Relaxed crystal structures

Ba2CuTeO6 (C2/m), relaxed in r2SCAN+U:
{"group": "C2/m", "cell": {"a": 10.282, "b": 5.731, "c": 10.147, "beta": 107.89}, "sites": [["Ba", "4i", 0.1289, 0, 0.3802], ["Ba", "4i", 0.2851, 0, 0.8524], ["Cu", "4i", 0.4051, 0, 0.215], ["Te", "2a", 0, 0, 0], ["Te", "2d", 0, 0.5, 0.5], ["O", "4i", 0.1763, 0, 0.1349], ["O", "4i", 0.3643, 0, 0.5953], ["O", "8j", 0.0625, 0.2409, 0.8983], ["O", "8j", 0.1025, 0.2717, 0.6324]]}

Mn2V3O8 (P4332), relaxed in r2SCAN+U:
{"group": "P4_332", "cell": {"a": 8.463}, "sites": [["Mn", "8c", 0.002, 0.002, 0.002], ["V", "12d", 0.125, 0.376, 0.874], ["O", "8c", 0.3868, 0.3868, 0.3868], ["O", "24e", 0.0948, 0.1464, 0.4011]]}

NH4MnF3 (Pnma), relaxed in r2SCAN+U:
{"group": "Pnma", "cell": {"a": 5.931, "b": 8.588, "c": 5.941}, "sites": [["N", "4c", 0.0009, 0.25, 0.502], ["H", "4c", 0.0306, 0.25, 0.6724], ["H", "4c", 0.3296, 0.25, 0.0211], ["H", "8d", 0.0709, 0.1526, 0.429], ["Mn", "4a", 0, 0, 0], ["F", "4c", 0.0192, 0.25, 0.9771], ["F", "8d", 0.2237, 0.0117, 0.2763]]}

Mn2V3O8 (P31c), relaxed in r2SCAN+U:
{"group": "P31c", "cell": {"a": 5.884, "c": 9.633}, "sites": [["Mn", "2b", "1/3", "2/3", 0.996], ["Mn", "2b", "1/3", "2/3", 0.3938], ["V", "6c", 0.1604, 0.3247, 0.6777], ["O", "2a", 0, 0, 0.072], ["O", "2b", "1/3", "2/3", 0.785], ["O", "6c", 0.0398, 0.5343, 0.5614], ["O", "6c", 0.1443, 0.3207, 0.275]]}
